Relaxed crystal structures

As2Te3 (P21/m), relaxed in HSE06+D3:
{"group": "P2_1/m", "cell": {"a": 6.898, "b": 15.89, "c": 9.786, "beta": 103.62}, "sites": [["As", "2e", 0.3912, 0.25, 0.2099], ["As", "2e", 0.605, 0.25, 0.8116], ["As", "4f", 0.1029, 0.1286, 0.8163], ["As", "4f", 0.1039, 0.6225, 0.8043], ["As", "4f", 0.3992, 0.5067, 0.1802], ["Te", "2a", 0, 0, 0], ["Te", "2e", 0.2101, 0.25, 0.6461], ["Te", "2e", 0.7816, 0.25, 0.3594], ["Te", "2e", 0.9967, 0.25, 0.9978], ["Te", "4f", 0.2159, 0.0018, 0.6473], ["Te", "4f", 0.2813, 0.123, 0.358], ["Te", "4f", 0.288, 0.6254, 0.353], ["Te", "4f", 0.4977, 0.1254, 0.9982]]}

Bi2Te3 (R-3m), relaxed in HSE06+D3:
{"group": "R-3m", "cell": {"a": 4.316, "c": 30.127}, "sites": [["Bi", "6c", 0, 0, 0.3999], ["Te", "3a", 0, 0, 0], ["Te", "6c", 0, 0, 0.21]]}

BiSb3Te6 (R3m), relaxed in HSE06+D3:
{"group": "R3m", "cell": {"a": 4.24, "c": 59.368}, "sites": [["Bi", "3a", 0, 0, 0], ["Sb", "3a", 0, 0, 0.1015], ["Sb", "3a", 0, 0, 0.4998], ["Sb", "3a", 0, 0, 0.5997], ["Te", "3a", 0, 0, 0.1947], ["Te", "3a", 0, 0, 0.2989], ["Te", "3a", 0, 0, 0.4067], ["Te", "3a", 0, 0, 0.6963], ["Te", "3a", 0, 0, 0.8007], ["Te", "3a", 0, 0, 0.9049]]}

As2Te2Se (R-3m), relaxed in HSE06+D3:
{"group": "R-3m", "cell": {"a": 3.888, "c": 28.259}, "sites": [["As", "6c", 0, 0, 0.3912], ["Te", "6c", 0, 0, 0.2187], ["Se", "3a", 0, 0, 0]]}

BiSb7Te12 (C2/m), relaxed in HSE06+D3:
{"group": "C2/m", "cell": {"a": 14.63, "b": 16.907, "c": 11.034, "beta": 116.25}, "sites": [["Bi", "4i", 0.102, 0, 0.8014], ["Sb", "4i", 0.3968, 0, 0.1929], ["Sb", "8j", 0.0985, 0.2498, 0.8001], ["Sb", "8j", 0.1478, 0.3749, 0.1971], ["Sb", "8j", 0.1493, 0.1256, 0.1958], ["Te", "2a", 0, 0, 0], ["Te", "2b", 0, 0.5, 0], ["Te", "4g", 0, 0.25, 0], ["Te", "4i", 0.216, 0, 0.6294], ["Te", "4i", 0.2894, 0, 0.364], ["Te", "8j", 0.0381, 0.3756, 0.3661], ["Te", "8j", 0.0434, 0.128, 0.3708], ["Te", "8j", 0.2115, 0.2506, 0.6345], ["Te", "8j", 0.2488, 0.3737, -0.0008]]}

Bi3SbTe6 (R-3m), relaxed in HSE06+D3:
{"group": "R-3m", "cell": {"a": 8.585, "c": 29.852}, "sites": [["Bi", "18h", 0.1657, 0.8343, 0.7337], ["Sb", "6c", 0, 0, 0.3991], ["Te", "3a", 0, 0, 0], ["Te", "6c", 0, 0, 0.2078], ["Te", "9e", 0.5, 0, 0], ["Te", "18h", 0.1618, 0.8382, 0.5439]]}

Bi3AsTe6 (R3m), relaxed in HSE06+D3:
{"group": "R3m", "cell": {"a": 4.228, "c": 59.385}, "sites": [["Bi", "3a", 0, 0, 0], ["Bi", "3a", 0, 0, 0.104], ["Bi", "3a", 0, 0, 0.5062], ["As", "3a", 0, 0, 0.6036], ["Te", "3a", 0, 0, 0.2025], ["Te", "3a", 0, 0, 0.2989], ["Te", "3a", 0, 0, 0.4078], ["Te", "3a", 0, 0, 0.6966], ["Te", "3a", 0, 0, 0.8052], ["Te", "3a", 0, 0, 0.9126]]}
